Relaxed point defects in Pt2Ge5 (C2/c)

Each is one defect in a periodic cell, named by the atoms that it adds and removes. Nearby atoms may have rearranged, and its site needn't be the most stable one. Unless it was free, the lattice is the bulk crystal's, which may come from another functional.

One Pt vacancy (Ge60Pt23), relaxed in r2SCAN:
83
Lattice="-4.7649 9.4109 -5.9002 4.7649 9.4109 5.9002 13.4085 0 -0.0307" pbc="T T T"
Ge 5.574 8.588 -4.568
Ge 8.117 9.113 -4.545
Ge 4.038 11.762 -4.307
Ge -2.657 8.408 -4.225
Pt 6.338 10.949 -3.672
Pt -0.353 7.799 -3.58
Ge 8.909 5.512 -3.191
Ge 2.2 8.654 -3.157
Ge 8.798 11.78 -3.148
Ge 6.449 7.02 -2.773
Ge 6.42 13.329 -2.833
Ge -0.281 10.168 -2.744
Pt 9.025 7.885 -2.392
Pt 9.024 14.132 -2.352
Pt 2.313 4.718 -2.33
Pt 2.343 11.006 -2.322
Ge 4.56 3.902 -1.615
Ge 11.306 7.076 -1.603
Ge 4.594 10.189 -1.615
Ge 11.291 13.326 -1.62
Ge 7.143 3.382 -1.478
Ge 0.499 6.596 -1.482
Ge 7.159 9.729 -1.484
Ge 0.472 12.88 -1.469
Ge 7.189 16.025 -1.497
Ge 3.082 7.056 -1.368
Ge 9.76 10.194 -1.414
Ge 3.074 13.336 -1.373
Ge 9.768 16.444 -1.373
Ge 9.731 3.943 -1.349
Pt 5.184 1.583 -0.654
Pt 12.059 4.75 -0.682
Pt 12.002 11.004 -0.654
Pt 5.356 14.154 -0.682
Pt 5.353 7.881 -0.619
Pt 12.023 17.239 -0.635
Ge 1.183 16.515 -0.297
Ge 8.025 0.733 -0.237
Ge 1.11 3.938 -0.21
Ge 7.911 7.028 -0.221
Ge 1.264 10.179 -0.182
Ge 7.936 13.308 -0.195
Ge 11.64 2.385 -0.054
Ge 5.505 11.801 0.109
Ge 5.449 5.509 0.168
Ge 12.185 8.663 0.176
Ge 12.182 14.893 0.171
Ge 5.452 18.076 0.167
Pt 8.072 4.663 0.593
Pt 1.358 7.806 0.628
Pt 8.038 10.945 0.621
Pt 1.354 14.129 0.594
Pt 8.084 17.217 0.615
Ge 1.492 1.551 0.684
Ge 10.328 5.527 1.299
Ge 3.615 8.635 1.313
Ge 10.313 11.767 1.327
Ge 3.637 14.907 1.299
Ge 3.733 2.398 1.388
Ge 6.264 2.775 1.433
Ge 12.925 5.977 1.459
Ge 8.787 8.621 1.545
Ge 12.887 12.166 1.495
Ge 6.225 15.355 1.451
Ge 2.112 5.468 1.605
Ge 6.155 9.109 1.585
Ge 2.064 11.81 1.607
Ge 8.812 14.888 1.604
Pt 4.348 10.959 2.188
Pt 4.399 4.72 2.342
Pt 11.071 7.82 2.298
Pt 11.08 14.063 2.319
Ge 6.961 5.483 2.729
Ge 13.741 8.68 2.768
Ge 6.856 11.746 2.791
Ge 11.091 10.15 3.146
Ge 4.483 13.293 3.084
Ge 4.533 7.115 3.152
Pt 7.16 7.826 3.515
Pt 13.962 11.004 3.585
Ge 16.409 10.053 4.114
Ge 9.384 7.049 4.293
Ge 7.692 10.092 4.481
